Relaxed structures from a DFT study of CH3C(CH3)CH3 adsorbed on Ru(0001)

They can include metastable forms and reference structures, such as a clean host or a free molecule. Learned potentials proposed many of the starting structures, and made any amorphous part.

A slab (C4H9Ru64), relaxed in rev-vdW-DF2 with the first 32 atoms held:
77
Lattice="10.8425 0 0 -5.4212 9.3898 0 0 0 22.5" pbc="T T F"
Ru 0 1.565 6
Ru 2.711 1.565 6
Ru 5.421 1.565 6
Ru 8.132 1.565 6
Ru -1.355 3.912 6
Ru 1.355 3.912 6
Ru 4.066 3.912 6
Ru 6.777 3.912 6
Ru -2.711 6.26 6
Ru 0 6.26 6
Ru 2.711 6.26 6
Ru 5.421 6.26 6
Ru -4.066 8.607 6
Ru -1.355 8.607 6
Ru 1.355 8.607 6
Ru 4.066 8.607 6
Ru 1.355 0.783 8.138
Ru 4.066 0.783 8.138
Ru 6.777 0.783 8.138
Ru 9.487 0.783 8.138
Ru 0 3.13 8.138
Ru 2.711 3.13 8.138
Ru 5.421 3.13 8.138
Ru 8.132 3.13 8.138
Ru -1.355 5.477 8.138
Ru 1.355 5.477 8.138
Ru 4.066 5.477 8.138
Ru 6.777 5.477 8.138
Ru -2.711 7.825 8.138
Ru 0 7.825 8.138
Ru 2.711 7.825 8.138
Ru 5.421 7.825 8.138
Ru 0.005 1.56 10.281
Ru 2.727 1.556 10.261
Ru 5.422 1.559 10.258
Ru 8.141 1.559 10.277
Ru -1.346 3.907 10.268
Ru 1.362 3.911 10.281
Ru 4.073 3.911 10.264
Ru 6.783 3.91 10.277
Ru -2.706 6.255 10.277
Ru 0.01 6.255 10.277
Ru 2.717 6.256 10.269
Ru 5.426 6.257 10.268
Ru -4.061 8.601 10.264
Ru -1.35 8.61 10.258
Ru 1.362 8.604 10.263
Ru 4.073 8.604 10.269
Ru 1.335 0.783 12.334
Ru 6.797 0.785 12.326
Ru 9.482 0.777 12.337
Ru -0.008 3.135 12.333
Ru 2.7 3.147 12.334
Ru 5.446 3.147 12.324
Ru 8.141 3.131 12.332
Ru -1.351 5.469 12.332
Ru 1.357 5.485 12.337
Ru 4.069 5.492 12.329
Ru 6.777 5.477 12.336
Ru -2.712 7.795 12.324
Ru 0.008 7.805 12.326
Ru 2.716 7.822 12.333
Ru 5.41 7.815 12.329
Ru 4.066 0.783 12.376
C 3.935 0.86 14.543
H 1.731 0.637 14.564
H 3.024 2.879 14.563
H 4.823 2.868 14.729
H -2.78 8.475 14.73
H 6.095 0.647 14.886
H -0.22 8.487 14.887
C 2.655 0.164 14.988
C 3.896 2.316 14.987
C 5.14 0.165 15.171
H 2.521 0.227 16.09
H 3.774 2.401 16.089
H 5.078 0.202 16.28

A slab (C4H9Ru64), relaxed in rev-vdW-DF2 with the first 32 atoms held:
77
Lattice="10.8425 0 0 -5.4212 9.3898 0 0 0 22.5" pbc="T T F"
Ru 0 1.565 6
Ru 2.711 1.565 6
Ru 5.421 1.565 6
Ru 8.132 1.565 6
Ru -1.355 3.912 6
Ru 1.355 3.912 6
Ru 4.066 3.912 6
Ru 6.777 3.912 6
Ru -2.711 6.26 6
Ru 0 6.26 6
Ru 2.711 6.26 6
Ru 5.421 6.26 6
Ru -4.066 8.607 6
Ru -1.355 8.607 6
Ru 1.355 8.607 6
Ru 4.066 8.607 6
Ru 1.355 0.783 8.138
Ru 4.066 0.783 8.138
Ru 6.777 0.783 8.138
Ru 9.487 0.783 8.138
Ru 0 3.13 8.138
Ru 2.711 3.13 8.138
Ru 5.421 3.13 8.138
Ru 8.132 3.13 8.138
Ru -1.355 5.477 8.138
Ru 1.355 5.477 8.138
Ru 4.066 5.477 8.138
Ru 6.777 5.477 8.138
Ru -2.711 7.825 8.138
Ru 0 7.825 8.138
Ru 2.711 7.825 8.138
Ru 5.421 7.825 8.138
Ru 0.004 1.56 10.282
Ru 2.728 1.555 10.262
Ru 5.422 1.558 10.258
Ru 8.141 1.559 10.276
Ru -1.345 3.907 10.269
Ru 1.362 3.911 10.282
Ru 4.074 3.912 10.264
Ru 6.783 3.911 10.276
Ru -2.706 6.255 10.276
Ru 0.009 6.255 10.276
Ru 2.716 6.256 10.268
Ru 5.426 6.257 10.269
Ru -4.061 8.601 10.264
Ru -1.35 8.61 10.258
Ru 1.361 8.604 10.263
Ru 4.073 8.604 10.268
Ru 1.336 0.78 12.337
Ru 6.795 0.784 12.326
Ru 9.478 0.778 12.336
Ru -0.011 3.136 12.333
Ru 2.703 3.149 12.336
Ru 5.448 3.147 12.322
Ru 8.14 3.13 12.332
Ru -1.351 5.47 12.332
Ru 1.355 5.488 12.336
Ru 4.07 5.494 12.328
Ru 6.777 5.477 12.335
Ru -2.712 7.793 12.322
Ru 0.007 7.808 12.326
Ru 2.714 7.823 12.334
Ru 5.409 7.813 12.328
Ru 4.061 0.785 12.379
H 1.653 0.687 14.497
C 3.865 0.899 14.542
H 2.961 2.928 14.501
H 4.758 2.906 14.729
H -2.864 8.525 14.735
C 2.567 0.22 14.959
H 6.009 0.682 14.959
C 3.819 2.363 14.959
H -0.312 8.528 14.956
C 5.045 0.209 15.222
H 2.388 0.322 16.052
H 3.65 2.469 16.053
H 4.943 0.267 16.327
